Relaxed point defects in Li2LaAlTe4 (I-42m)

Each is one defect in a periodic cell, named by the atoms that it adds and removes. Nearby atoms may have rearranged, and its site needn't be the most stable one. Unless it was free, the lattice is the bulk crystal's, which may come from another functional.

Te in place of one La atom (Al6La5Li12Te25, charge -1), relaxed in r2SCAN+rVV10:
48
Lattice="-7.5111 0 8.0968 -7.5111 0 -8.0968 -3.7555 -11.2666 -4.0484" pbc="T T T"
Te -9.647 -9.607 -9.426
Al -11.185 -11.162 -8.091
La -7.544 -7.529 -8.08
Te -9.708 -5.307 -6.657
Te -12.787 -9.753 -6.597
Li -7.462 -3.708 -6.351
Li -11.231 -7.538 -6.008
Te -5.998 -5.999 -5.466
Te -8.995 -9.049 -5.377
Te -13.443 -5.937 -5.427
Te -9.028 -1.511 -5.415
Al -15.032 -7.546 -4.099
Al -7.506 -7.48 -3.952
La -11.258 -3.721 -4.044
Te -16.528 -5.972 -2.659
Te -13.303 -1.578 -2.719
Te -13.481 -9.041 -2.631
Te -9.071 -5.952 -2.568
Te -5.97 -1.538 -2.622
Te -5.916 -8.84 -2.396
Li -14.755 -3.856 -2.388
Li -11.286 -7.502 -2.069
Li -7.509 -3.745 -2.088
Li -7.549 -11.209 -1.879
Li -3.654 -7.431 -1.889
Li -14.998 -11.241 -1.84
Li -3.829 -0.101 -1.837
Li -11.269 -0.016 -1.768
Te -1.967 -2.526 -1.586
Te -9.791 -9.698 -1.426
Te -5.305 -5.247 -1.441
Te -9.679 -2.237 -1.395
Te -12.761 -5.315 -1.345
Al -3.694 -3.793 -0.049
Te -1.681 -0.068 -0.02
La -7.5 -0.001 0.018
La -7.556 -7.468 0.12
Al -11.247 -3.723 0.068
Te -12.885 -9.848 1.36
Te -5.184 -2.206 1.353
Te -9.728 -5.316 1.458
Te -12.731 -2.192 1.509
Li -7.442 -3.755 1.868
Li -11.298 -7.599 2.109
Te -9.028 -9.042 2.539
Te -8.965 -1.577 2.576
La -11.315 -3.803 3.96
Al -7.427 -0.097 4.063

Te in place of one La atom (Al6La5Li12Te25, charge -3), relaxed in r2SCAN+rVV10:
48
Lattice="-7.5111 0 8.0968 -7.5111 0 -8.0968 -3.7555 -11.2666 -4.0484" pbc="T T T"
Te -9.683 -9.664 -9.509
Al -11.094 -11.077 -7.927
Te -9.718 -5.258 -6.804
Te -12.794 -9.637 -6.611
Li -7.523 -3.663 -6.278
Li -11.237 -7.425 -6.042
Li -7.307 -11.198 -5.665
Te -6.09 -6.082 -5.525
Te -13.475 -5.9 -5.487
Te -9.021 -8.973 -5.438
Te -9.015 -1.623 -4.846
Al -15.016 -7.533 -4.152
La -3.942 -4.143 -4.174
La -11.202 -11.162 -4.063
La -11.38 -3.742 -4.036
Al -7.547 -7.5 -3.91
Te -13.412 -1.57 -2.77
Te -13.444 -8.977 -2.687
Te -16.527 -6.041 -2.668
Te -9.127 -5.899 -2.607
Te -5.978 -8.945 -2.477
Te -5.928 -1.406 -2.441
Te -2.326 -2.315 -2.33
Li -7.512 -3.677 -2.075
Li -15.025 -3.662 -1.953
Li -11.286 -0.019 -2.003
Li -3.752 -7.472 -1.891
Li -14.937 -11.211 -1.82
Li -11.284 -7.488 -1.788
Te -9.653 -9.7 -1.478
Te -5.279 -5.194 -1.361
Te -12.856 -5.23 -1.336
Te -9.766 -2.223 -1.35
Al -3.405 -3.434 -0.171
Al -11.207 -11.245 -0.066
La -15.047 -7.586 -0.061
La -7.473 -7.444 -0.032
Al -11.301 -3.716 0.123
Te -1.386 -1.449 0.447
Te -12.866 -9.692 1.21
Te -5.165 -2.233 1.344
Te -9.741 -5.373 1.404
Te -12.691 -2.233 1.687
Li -7.471 -3.721 1.905
Li -3.597 -0.048 2.032
Li -11.311 -7.671 2.154
Te -8.968 -9.02 2.45
Te -8.874 -1.443 2.374

Te in place of one La atom (Al6La5Li12Te25, charge -2, atomic moments summing to 0.6 μB), loosely relaxed in r2SCAN+rVV10:
48
Lattice="-7.5111 0 8.0968 -7.5111 0 -8.0968 -3.7555 -11.2666 -4.0484" pbc="T T T"
Te -9.666 -9.658 -9.408
La -7.531 -7.534 -8.117
Al -11.177 -11.235 -8.029
Te -9.722 -5.313 -6.709
Te -12.778 -9.765 -6.592
Li -7.484 -3.725 -6.301
Li -7.459 -11.151 -6.076
Li -11.239 -7.522 -6.039
Te -13.453 -5.942 -5.47
Te -8.999 -8.997 -5.407
Te -6.025 -5.972 -5.432
Te -8.988 -1.719 -5.15
Al -15.033 -7.551 -4.156
La -11.263 -3.717 -4.001
Al -7.521 -7.478 -3.934
Te -13.48 -9.03 -2.705
Te -16.513 -5.99 -2.684
Te -13.346 -1.559 -2.71
Te -9.105 -5.974 -2.535
Te -5.876 -1.482 -2.516
Te -5.889 -8.842 -2.401
Li -14.813 -3.818 -2.284
Li -7.54 -3.689 -2.274
Li -14.983 -11.226 -1.889
Li -11.297 -7.558 -1.895
Li -3.627 -7.438 -1.873
Li -11.26 -0.034 -1.797
Te -2.048 -2.478 -1.634
Te -9.67 -9.762 -1.51
Te -5.331 -5.245 -1.46
Te -12.779 -5.295 -1.337
Te -9.694 -2.25 -1.305
Al -3.71 -3.78 -0.069
La -7.462 -0.009 0.022
Te -1.842 -0.043 0.002
La -7.549 -7.476 0.098
Al -11.271 -3.732 0.123
Te -12.821 -9.639 1.121
Te -5.201 -2.264 1.401
Te -9.753 -5.344 1.483
Te -12.747 -2.198 1.565
Li -7.474 -3.769 1.861
Li -11.316 -7.579 2.171
Li -3.669 -0.11 2.16
Te -9.039 -9.065 2.512
Te -8.963 -1.563 2.573
La -11.309 -3.815 3.993
Al -7.408 -0.047 4.009

Li in place of one Te atom (Al6La6Li13Te23, charge +1), relaxed in r2SCAN+rVV10:
48
Lattice="-7.5111 0 8.0968 -7.5111 0 -8.0968 -3.7555 -11.2666 -4.0484" pbc="T T T"
Li -11.539 -7.678 -9.191
Al -10.972 -10.943 -8.724
Te -12.619 -9.579 -6.976
Te -9.791 -5.303 -6.623
Li -7.502 -3.691 -6.269
Li -14.884 -11.214 -6.175
Li -11.286 -7.461 -5.769
Te -8.991 -9.025 -5.555
Te -9.02 -1.539 -5.492
Te -5.987 -5.864 -5.412
Te -13.568 -5.92 -5.338
La -11.215 -3.691 -4.063
Al -15.061 -7.518 -3.967
Al -7.514 -7.492 -4.034
Te -5.839 -1.307 -2.937
Te -5.887 -9.031 -2.698
Te -13.43 -1.524 -2.674
Te -9.104 -6.002 -2.607
Li -16.765 -9.282 -2.537
Li -14.99 -3.911 -2.478
Te -13.794 -9.186 -2.413
Te -16.788 -6.36 -2.379
Li -7.461 -3.657 -2.429
Li -11.411 -7.525 -1.968
Li -7.476 -11.194 -1.948
Li -3.698 -0.08 -1.707
Te -9.794 -9.691 -1.518
Te -2.158 -2.419 -1.548
Te -9.614 -2.175 -1.494
Te -12.793 -5.214 -1.405
Te -5.425 -5.235 -1.412
La -0.151 -0.228 -0.088
La -7.438 -0.009 -0.129
La -7.557 -7.495 -0.008
Al -3.773 -3.793 -0.029
Al -11.182 -3.669 -0.012
La -14.83 -7.299 0.149
Te -5.25 -2.13 1.311
Te -12.825 -9.799 1.429
Te -9.76 -5.31 1.446
Te -12.739 -2.1 1.37
Li -7.486 -3.742 1.733
Li -11.287 -7.56 2.263
Te -8.994 -1.576 2.558
Te -9.028 -9.136 2.665
Li -11.401 -0.192 2.981
La -11.299 -3.744 4
Al -7.491 -0.016 3.996

Li in place of one Te atom (Al6La6Li13Te23, charge +3), relaxed in r2SCAN+rVV10:
48
Lattice="-7.5111 0 8.0968 -7.5111 0 -8.0968 -3.7555 -11.2666 -4.0484" pbc="T T T"
Te -12.813 -9.65 -6.587
Te -9.618 -5.236 -6.581
Li -7.571 -11.219 -6.256
Li -15.232 -11.1 -6.35
Li -11.149 -7.471 -6.303
Te -9.223 -1.604 -5.561
Te -9.004 -9.013 -5.457
Li -7.479 -3.797 -5.507
Te -13.442 -6.052 -5.41
Te -5.732 -6.012 -5.31
La -11.296 -3.79 -4.075
Al -7.42 -7.547 -3.952
La -11.128 -11.229 -3.904
Al -14.964 -7.506 -3.924
Al -8.333 -0.674 -3.394
Li -4.074 -7.194 -3.192
Te -13.551 -1.619 -2.666
Te -8.936 -5.88 -2.605
Te -6.051 -1.517 -2.617
Te -5.865 -9.134 -2.522
Te -13.732 -9.153 -2.319
Li -16.588 -9.111 -2.326
Te -16.618 -6.242 -2.337
Li -11.234 -7.499 -2.248
Li -7.635 -11.247 -2.129
Li -15.078 -3.862 -1.847
Te -2.329 -2.254 -1.506
Te -12.719 -5.304 -1.424
Te -5.214 -5.347 -1.393
Li -7.449 -3.706 -1.446
Te -9.726 -9.63 -1.332
Te -9.803 -1.977 -1.319
La -0.215 -0.222 -0.174
Al -11.286 -11.243 0.01
La -7.37 -7.397 -0.039
Al -3.722 -3.815 0.047
Al -11.314 -3.734 0.079
La -14.764 -7.278 0.263
Li -10.921 -0.392 0.917
Te -5.362 -2.302 1.409
Te -12.81 -9.737 1.49
Te -9.64 -5.191 1.45
Te -12.926 -2.172 1.482
Li -11.09 -7.557 1.635
Li -7.477 -3.748 2.334
Te -9.05 -1.52 2.629
Te -9.212 -9.128 2.989
La -11.272 -3.628 4.031

Li in place of one La atom (Al6La5Li13Te24, charge -2), loosely relaxed in r2SCAN+rVV10:
48
Lattice="-7.5111 0 8.0968 -7.5111 0 -8.0968 -3.7555 -11.2666 -4.0484" pbc="T T T"
Te -9.67 -9.674 -9.407
Al -11.255 -11.254 -8.102
Te -9.694 -5.272 -6.725
Te -12.807 -9.752 -6.639
Li -7.549 -11.261 -6.199
Li -11.23 -7.516 -6.12
Li -7.498 -3.737 -6.078
Te -13.43 -5.944 -5.502
Te -9.032 -9.045 -5.419
Te -5.992 -6.01 -5.439
Te -9.063 -1.544 -5.447
La -11.275 -11.265 -4.051
Al -15.01 -7.51 -4.139
La -11.254 -3.688 -4.068
Al -7.512 -7.522 -3.971
Te -13.483 -9.021 -2.675
Te -16.515 -5.986 -2.661
Te -13.428 -1.584 -2.737
Te -9.08 -5.961 -2.601
Te -6.016 -1.543 -2.582
Te -6.01 -9.044 -2.511
Li -15.058 -11.236 -2.071
Li -3.708 -7.56 -2.073
Li -11.294 -7.493 -2.009
Li -7.524 -3.762 -1.987
Li -14.992 -3.724 -1.991
Li -11.304 -0.024 -1.967
Te -2.25 -2.237 -1.557
Te -9.775 -9.717 -1.466
Te -5.277 -5.329 -1.465
Te -12.799 -5.279 -1.378
Te -9.746 -2.226 -1.376
Al -3.731 -3.762 -0.081
La -15.009 -7.562 0.008
La -7.508 -7.5 0.019
Li -1.172 -0.031 0.007
Al -11.281 -3.742 0.081
Te -12.831 -9.733 1.399
Te -9.708 -5.3 1.442
Te -5.269 -2.231 1.35
Te -12.779 -2.247 1.548
Li -11.267 -7.552 2.062
Li -7.496 -3.73 2.073
Li -3.796 -0.013 2.178
Te -9.006 -9.024 2.51
Te -9.042 -1.502 2.573
La -11.261 -3.792 4.027
Al -7.504 -0.007 4.057

La in place of one Te atom (Al6La7Li12Te23, charge +1), loosely relaxed in r2SCAN+rVV10:
48
Lattice="-7.5111 0 8.0968 -7.5111 0 -8.0968 -3.7555 -11.2666 -4.0484" pbc="T T T"
La -9.427 -9.493 -9.972
Al -11.417 -11.244 -8.419
Te -12.722 -9.673 -6.668
Te -9.698 -5.311 -6.551
Li -11.196 -7.513 -5.953
Li -7.538 -3.703 -5.807
Te -8.917 -9.063 -5.396
Te -9.35 -1.66 -5.392
Te -13.509 -5.973 -5.307
Te -5.822 -5.915 -5.261
La -3.822 -3.514 -4.05
La -11.297 -3.797 -3.98
Al -15.022 -7.54 -3.915
Al -7.408 -7.54 -3.891
Li -4.281 -6.89 -3.108
Te -6.041 -1.413 -2.73
Te -13.53 -1.614 -2.64
Li -11.261 -0.011 -2.595
Te -5.697 -9.064 -2.474
Te -8.992 -5.977 -2.511
Te -13.627 -9.158 -2.407
Te -16.72 -6.23 -2.389
Li -7.549 -11.211 -2.253
Li -15.059 -3.91 -2.207
Li -3.735 -0.03 -2.147
Li -11.264 -7.507 -1.946
Li -7.529 -3.651 -1.88
Te -2.261 -2.336 -1.502
Te -9.65 -9.673 -1.345
Te -12.781 -5.238 -1.286
Te -5.373 -5.229 -1.308
Te -9.783 -2.098 -1.348
Al -11.232 -11.251 0.003
La -0.209 -0.211 -0.048
La -7.345 -0.014 -0.025
La -7.35 -7.468 0.085
Al -3.715 -3.808 0.067
La -14.814 -7.327 0.204
Al -11.279 -3.646 0.153
Li -10.772 -0.412 0.673
Te -5.33 -2.239 1.377
Te -12.774 -9.739 1.465
Te -9.706 -5.229 1.54
Te -12.868 -1.957 1.54
Li -11.13 -7.572 1.898
Li -7.496 -3.726 2.055
Te -9.002 -1.502 2.592
Te -9.034 -9.228 2.858

La in place of one Te atom (Al6La7Li12Te23, charge +3), loosely relaxed in r2SCAN+rVV10:
48
Lattice="-7.5111 0 8.0968 -7.5111 0 -8.0968 -3.7555 -11.2666 -4.0484" pbc="T T T"
La -9.396 -9.517 -10.108
Al -11.456 -11.249 -8.478
La -7.17 -7.224 -7.683
Te -12.696 -9.646 -6.73
Te -9.685 -5.288 -6.506
Li -11.198 -7.488 -5.957
Li -7.574 -3.668 -5.625
Te -8.912 -9.057 -5.443
Te -9.438 -1.62 -5.407
Te -13.542 -5.976 -5.308
Te -5.77 -5.882 -5.236
La -3.861 -3.42 -4.113
La -11.326 -3.805 -3.96
Al -14.983 -7.536 -3.864
Al -7.401 -7.519 -3.911
Li -4.226 -6.881 -3.09
Te -6.07 -1.374 -2.8
Li -11.218 -0.038 -2.738
Te -13.539 -1.596 -2.593
Te -5.689 -9.057 -2.527
Te -8.97 -5.956 -2.532
Li -7.61 -11.163 -2.294
Te -13.688 -9.179 -2.275
Li -15.032 -3.942 -2.322
Te -16.676 -6.359 -2.2
Li -3.733 -0.053 -2.163
Li -11.238 -7.481 -1.958
Li -7.512 -3.635 -1.813
Te -2.269 -2.413 -1.549
Te -9.775 -2.095 -1.373
Te -9.666 -9.647 -1.331
Te -12.783 -5.247 -1.286
Te -5.346 -5.208 -1.34
Al -11.225 -11.253 0.019
La -7.323 -7.424 0.026
La -0.396 -0.391 -0.041
La -7.337 -0.036 -0.019
Al -3.717 -3.822 0.091
Al -11.265 -3.644 0.123
Li -10.773 -0.448 0.643
Te -5.352 -2.241 1.357
Te -12.751 -9.759 1.535
Te -12.914 -1.964 1.485
Te -9.713 -5.216 1.551
Li -11.066 -7.598 1.886
Li -7.521 -3.712 2.04
Te -9.004 -1.486 2.591
Te -9.018 -9.296 2.924

La in place of one Te atom (Al6La7Li12Te23, charge +2, atomic moments summing to 0.5 μB), loosely relaxed in r2SCAN+rVV10:
48
Lattice="-7.5111 0 8.0968 -7.5111 0 -8.0968 -3.7555 -11.2666 -4.0484" pbc="T T T"
La -9.427 -9.502 -10.012
La -7.24 -7.272 -7.802
Te -12.675 -9.661 -6.722
Te -9.685 -5.299 -6.54
Li -11.186 -7.497 -5.952
Li -7.56 -3.695 -5.68
Te -8.912 -9.06 -5.398
Te -9.407 -1.635 -5.406
Te -13.503 -5.962 -5.329
Te -5.801 -5.919 -5.273
Al -7.678 -0.006 -4.409
La -3.84 -3.493 -4.074
La -11.325 -3.804 -3.973
Al -14.988 -7.533 -3.924
Al -7.404 -7.516 -3.903
Li -4.244 -6.9 -3.119
Te -6.052 -1.395 -2.777
Li -11.232 -0.018 -2.684
Te -13.537 -1.602 -2.59
Te -5.707 -9.055 -2.495
Te -8.984 -5.958 -2.521
Te -13.653 -9.159 -2.367
Li -7.593 -11.191 -2.301
Te -16.687 -6.281 -2.345
Li -15.055 -3.903 -2.211
Li -3.738 -0.029 -2.162
Li -11.245 -7.5 -1.952
Li -7.51 -3.643 -1.817
Te -2.267 -2.343 -1.501
Te -9.781 -2.096 -1.363
Te -9.657 -9.667 -1.33
Te -12.779 -5.249 -1.299
Te -5.341 -5.225 -1.339
Al -11.23 -11.257 0.024
La -0.295 -0.286 0
La -7.352 -0.021 -0.014
La -7.344 -7.449 0.068
Al -3.723 -3.812 0.082
Al -11.275 -3.65 0.125
Li -10.791 -0.429 0.659
Te -5.358 -2.249 1.369
Te -12.759 -9.754 1.514
Te -9.716 -5.219 1.535
Te -12.895 -1.991 1.516
Li -11.085 -7.596 1.879
Li -7.519 -3.718 2.065
Te -9.016 -1.492 2.608
Te -9.015 -9.249 2.889

La in place of one Te atom (Al6La7Li12Te23, charge +4, atomic moments summing to 0.4 μB), loosely relaxed in r2SCAN+rVV10:
48
Lattice="-7.5111 0 8.0968 -7.5111 0 -8.0968 -3.7555 -11.2666 -4.0484" pbc="T T T"
La -9.489 -9.533 -10.025
La -7.16 -7.203 -7.685
Te -12.728 -9.586 -6.616
Te -9.666 -5.269 -6.506
Li -11.153 -7.459 -5.886
Li -7.544 -3.672 -5.655
Te -9.345 -1.543 -5.498
Te -8.875 -9.075 -5.426
Te -13.563 -6.003 -5.284
Te -5.749 -5.884 -5.249
Al -7.822 -0.056 -4.097
La -11.301 -3.793 -3.991
Al -7.349 -7.528 -3.918
Al -15.024 -7.551 -3.838
Li -4.235 -6.854 -3.094
Te -6.032 -1.389 -2.764
Te -13.542 -1.636 -2.664
Li -11.264 -0.011 -2.731
Te -8.958 -5.989 -2.551
Te -5.618 -9.057 -2.522
Li -7.574 -11.117 -2.355
Li -15.042 -3.971 -2.305
Te -13.765 -9.178 -2.218
Te -16.716 -6.386 -2.17
Li -3.698 -0.037 -2.205
Li -11.247 -7.501 -1.959
Li -7.557 -3.652 -1.829
Te -2.294 -2.439 -1.596
Te -9.783 -2.078 -1.402
Te -9.649 -9.648 -1.336
Te -12.765 -5.258 -1.322
Te -5.366 -5.174 -1.349
La -0.374 -0.422 -0.235
Al -11.227 -11.256 -0.018
La -7.343 -7.34 0.01
La -7.308 -0.043 0.045
Al -3.72 -3.83 0.092
Al -11.266 -3.644 0.077
Li -10.809 -0.415 0.609
Te -5.305 -2.243 1.411
Te -12.744 -9.743 1.49
Te -9.706 -5.205 1.522
Te -12.927 -1.979 1.454
Li -11.051 -7.597 1.892
Li -7.499 -3.716 2.053
Te -9.015 -1.485 2.559
Te -9.069 -9.346 2.995
La -11.343 -3.45 3.934

Al in place of one Te atom (Al7La6Li12Te23, charge +1), relaxed in r2SCAN+rVV10:
48
Lattice="-7.5111 0 8.0968 -7.5111 0 -8.0968 -3.7555 -11.2666 -4.0484" pbc="T T T"
Al -10.702 -8.733 -8.749
La -7.581 -0.192 -8.123
La -7.584 -7.44 -8.007
Te -12.645 -9.788 -6.766
Te -9.704 -5.297 -6.579
Li -15.03 -11.254 -6.01
Li -11.167 -7.542 -6.005
Li -7.408 -3.813 -6.013
Te -9.095 -1.705 -5.53
Te -13.449 -6.052 -5.39
Te -5.831 -6.042 -5.404
Te -8.913 -9.084 -5.345
Al -7.385 -0.061 -4.464
Al -15.08 -7.566 -4.001
La -11.253 -3.798 -4.006
Al -7.394 -7.512 -3.912
Li -4.11 -7.069 -3.33
Te -5.869 -1.432 -2.795
Te -16.668 -6.09 -2.58
Te -13.447 -1.568 -2.647
Te -13.729 -9.162 -2.479
Te -5.721 -9.084 -2.478
Te -8.993 -6.007 -2.529
Li -11.362 -7.564 -2.163
Li -14.985 -3.867 -2.201
Li -7.444 -3.689 -2.066
Li -3.706 -0.079 -1.84
Te -2.161 -2.325 -1.462
Te -9.687 -2.177 -1.473
Te -9.75 -9.694 -1.44
Te -5.294 -5.277 -1.443
Te -12.776 -5.316 -1.349
Al -3.714 -3.822 0.003
Al -11.198 -3.703 -0.002
La -7.458 -0.045 -0.015
La -7.44 -7.484 0.08
Te -12.781 -2.155 1.415
Te -5.283 -2.244 1.359
Te -12.83 -9.824 1.459
Li -11.205 -7.575 1.508
Te -9.688 -5.247 1.455
Li -7.443 -3.788 2.023
Li -3.76 -0.034 2.115
Te -9.096 -9.068 2.614
Te -9 -1.554 2.582
Li -11.385 -0.067 2.576
La -11.214 -3.665 4.025
Al -7.485 -0.02 4.043

Al in place of one Te atom (Al7La6Li12Te23, charge -1), loosely relaxed in r2SCAN+rVV10:
48
Lattice="-7.5111 0 8.0968 -7.5111 0 -8.0968 -3.7555 -11.2666 -4.0484" pbc="T T T"
Al -9.761 -9.242 -9.784
Al -11.029 -11.18 -8.459
La -7.587 -7.482 -8.03
Te -12.686 -9.815 -6.804
Te -9.697 -5.286 -6.621
Li -11.202 -7.567 -6.495
Li -7.39 -3.779 -6.155
Li -14.943 -11.232 -5.975
Li -7.468 -11.253 -5.597
Te -9.074 -9.017 -5.414
Te -13.361 -6.125 -5.365
Te -9.018 -1.671 -5.435
Te -5.864 -6.021 -5.319
Al -15.156 -7.534 -4.056
Al -7.518 -7.538 -3.954
La -11.201 -3.756 -4.04
La -18.663 -11.14 -3.947
Li -3.969 -7.281 -2.954
Te -13.4 -1.474 -2.69
Te -5.794 -1.42 -2.738
Te -14.054 -9.286 -2.48
Te -6.024 -9.136 -2.503
Te -9.056 -5.997 -2.535
Li -11.536 -7.546 -2.381
Li -7.415 -3.724 -2.241
Li -14.934 -3.684 -2.015
Te -9.934 -9.674 -1.556
Te -9.66 -2.226 -1.471
Te -5.28 -5.29 -1.406
Te -2.162 -2.23 -1.405
Te -12.788 -5.281 -1.337
La -7.485 -0.059 -0.108
Al -11.307 -11.262 -0.018
La -7.428 -7.486 0.017
Al -3.7 -3.767 -0.005
Al -11.186 -3.709 0.032
Te -5.309 -2.258 1.391
Te -12.731 -2.134 1.434
Te -12.883 -9.776 1.452
Te -9.665 -5.251 1.462
Li -11.285 -7.501 1.59
Li -7.444 -3.817 2.273
Li -3.828 -0.089 2.339
Te -9.057 -9.009 2.421
Te -9.051 -1.535 2.587
Li -11.545 -0.128 3.185
La -11.17 -3.712 4.081
Te -9.057 -5.86 5.425

Al in place of one Te atom (Al7La6Li12Te23, charge -3), relaxed in r2SCAN+rVV10:
48
Lattice="-7.5111 0 8.0968 -7.5111 0 -8.0968 -3.7555 -11.2666 -4.0484" pbc="T T T"
La -11.078 -11.067 -11.833
Al -9.62 -9.589 -9.431
Al -11.254 -11.18 -8.299
La -7.603 -7.658 -8.165
Li -10.951 -7.825 -7.032
Li -7.68 -11.082 -6.862
Te -9.719 -5.256 -6.671
Te -12.855 -9.804 -6.647
Li -7.537 -3.734 -5.929
Te -13.392 -6.043 -5.549
Te -9.018 -9.094 -5.442
Te -5.982 -5.973 -5.423
Te -9.19 -1.603 -5.428
La -11.295 -11.225 -4.101
Al -14.957 -7.49 -4.057
La -11.303 -3.778 -4.063
Al -7.511 -7.548 -4.006
La -3.789 -3.727 -3.972
Te -13.371 -9.002 -2.664
Te -9.025 -5.977 -2.579
Te -13.53 -1.565 -2.563
Te -6.104 -1.545 -2.629
Te -5.927 -9.003 -2.516
Li -15.006 -11.111 -2.06
Li -3.598 -7.47 -2.114
Li -11.314 -0.036 -2.088
Li -11.207 -7.505 -1.93
Li -7.506 -3.764 -1.84
Li -15.118 -3.671 -1.735
Te -2.381 -2.109 -1.459
Te -9.677 -9.779 -1.415
Te -12.812 -5.276 -1.419
Te -5.252 -5.344 -1.419
Te -9.782 -2.236 -1.412
Al -11.306 -3.747 0.038
Al -3.769 -3.729 -0.005
Al -11.26 -11.245 0.063
La -7.47 -7.547 0.052
Te -5.427 -2.302 1.425
Te -12.74 -9.704 1.525
Te -9.737 -5.262 1.457
Te -12.788 -2.191 1.529
Li -3.768 -0.068 1.703
Li -11.254 -7.478 2.102
Li -7.565 -3.823 2.359
Te -9.012 -9.018 2.631
Te -9.076 -1.469 2.641
Te -8.974 -5.859 5.387

Al in place of one Te atom (Al7La6Li12Te23, charge +2, atomic moments summing to 0.4 μB), loosely relaxed in r2SCAN+rVV10:
48
Lattice="-7.5111 0 8.0968 -7.5111 0 -8.0968 -3.7555 -11.2666 -4.0484" pbc="T T T"
Al -10.919 -8.747 -8.916
La -7.435 -7.427 -7.983
Te -12.705 -9.711 -6.731
Te -9.682 -5.318 -6.586
Li -7.413 -3.785 -6.042
Li -15.062 -11.252 -5.936
Li -11.181 -7.504 -5.928
Te -9.045 -1.618 -5.562
Te -8.922 -9.07 -5.377
Te -5.82 -6.014 -5.419
Te -13.489 -6.044 -5.339
Al -7.451 -0.043 -4.281
Al -15.091 -7.607 -3.965
La -11.226 -3.779 -4.022
Al -7.416 -7.476 -3.95
Li -4.129 -7.1 -3.418
Te -5.849 -1.412 -2.767
Te -13.434 -1.587 -2.666
Te -13.689 -9.188 -2.482
Te -5.766 -9.099 -2.54
Te -16.706 -6.237 -2.458
Te -8.998 -5.991 -2.537
Li -11.359 -7.559 -2.192
Li -14.976 -3.912 -2.221
Li -7.429 -3.704 -2.061
Li -3.685 -0.078 -1.783
Te -2.15 -2.36 -1.494
Te -9.66 -2.168 -1.485
Te -9.746 -9.685 -1.439
Te -5.278 -5.303 -1.433
Te -12.744 -5.309 -1.347
Al -3.697 -3.836 0.004
Al -11.18 -3.675 0.001
La -7.449 -0.047 0.022
La -7.501 -7.451 0.089
Te -12.832 -9.836 1.437
Te -5.241 -2.247 1.371
Te -12.777 -2.132 1.407
Li -11.205 -7.568 1.453
Te -9.685 -5.238 1.468
Li -7.418 -3.789 1.998
Li -3.768 -0.023 2.156
Te -9.145 -9.063 2.645
Te -8.974 -1.582 2.572
Li -11.326 -0.08 2.586
La -11.216 -3.666 4.013
Al -7.472 -0.032 4.025
La -7.565 -0.224 7.968

Al in place of one Te atom (Al7La6Li12Te23, charge -2, atomic moments summing to 0.3 μB), relaxed in r2SCAN+rVV10:
48
Lattice="-7.5111 0 8.0968 -7.5111 0 -8.0968 -3.7555 -11.2666 -4.0484" pbc="T T T"
La -11.186 -11.157 -11.889
Al -9.625 -9.599 -9.272
Al -11.333 -11.249 -8.31
Li -11.004 -7.737 -6.94
Li -7.601 -11.141 -6.773
Te -12.865 -9.8 -6.68
Te -9.712 -5.246 -6.674
Li -7.518 -3.732 -5.926
Te -13.397 -6.052 -5.561
Te -9.019 -9.097 -5.49
Te -5.968 -5.964 -5.455
Te -9.214 -1.616 -5.479
La -11.301 -11.24 -4.11
Al -7.502 -7.539 -4.055
La -11.305 -3.802 -4.061
Al -14.945 -7.48 -4.049
La -3.78 -3.727 -3.993
Te -13.374 -9.005 -2.657
Te -6.096 -1.546 -2.671
Te -5.918 -8.996 -2.554
Te -9.016 -5.984 -2.611
Te -13.53 -1.572 -2.559
Li -3.616 -7.434 -2.067
Li -11.33 -0.026 -2.066
Li -14.976 -11.128 -2.011
Li -11.198 -7.504 -1.955
Li -7.511 -3.765 -1.845
Li -15.107 -3.685 -1.736
Te -9.675 -9.769 -1.416
Te -12.799 -5.28 -1.417
Te -5.254 -5.325 -1.43
Te -9.777 -2.23 -1.438
Te -2.365 -2.105 -1.448
La -15.068 -7.614 -0.064
La -7.476 -7.54 0.039
Al -11.294 -3.732 0.031
Al -3.775 -3.724 0.007
Al -11.246 -11.25 0.058
Te -9.726 -5.256 1.445
Te -5.439 -2.293 1.42
Te -12.719 -9.699 1.519
Te -12.788 -2.167 1.511
Li -3.791 -0.045 1.695
Li -11.231 -7.472 2.103
Li -7.56 -3.824 2.343
Te -9.071 -1.474 2.647
Te -9.024 -9.023 2.695
Te -8.972 -5.865 5.399

Al in place of one Li atom (Al7La6Li11Te24, charge +2), relaxed in r2SCAN+rVV10:
48
Lattice="-7.5111 0 8.0968 -7.5111 0 -8.0968 -3.7555 -11.2666 -4.0484" pbc="T T T"
Te -9.829 -9.661 -9.466
Te -12.824 -9.705 -6.632
Te -9.696 -5.329 -6.627
Li -7.511 -3.733 -6.074
Li -11.267 -7.516 -5.979
Te -5.94 -5.919 -5.472
Te -9.077 -1.528 -5.538
Te -8.989 -9.05 -5.435
Te -13.548 -5.987 -5.436
Al -15.015 -7.619 -4.055
Al -7.526 -7.403 -4.051
La -11.279 -3.763 -4.05
Al -7.616 -0.031 -4.019
Te -5.88 -8.941 -2.666
Te -13.478 -1.552 -2.659
Te -5.96 -1.515 -2.656
Te -13.489 -9.056 -2.554
Te -9.031 -5.948 -2.544
Li -14.986 -11.261 -2.056
Li -11.261 -7.505 -2.007
Al -3.758 -7.529 -1.994
Li -15.023 -3.748 -2.05
Li -7.516 -3.727 -2.032
Li -11.273 -0.012 -2.035
Li -3.737 -0.004 -2.018
Te -9.691 -9.724 -1.466
Te -2.21 -2.251 -1.493
Te -9.737 -2.211 -1.466
Te -5.19 -5.389 -1.373
Te -12.845 -5.299 -1.44
Al -11.238 -11.264 -0.035
Al -3.657 -3.761 0.035
Al -11.292 -3.726 -0.04
La -7.503 -0.009 -0.006
La -14.922 -7.512 0.081
La -7.617 -7.509 0.094
Te -12.788 -9.745 1.413
Te -9.761 -5.258 1.411
Te -5.31 -2.284 1.381
Te -12.821 -2.163 1.398
Li -11.269 -7.501 2.032
Li -7.527 -3.771 2.012
Li -3.785 -0.058 2.037
Te -9.091 -9.096 2.616
Te -9.023 -1.538 2.58
La -11.264 -3.657 3.959
Te -9.167 -6.094 5.424
La -7.507 -0.089 8.011
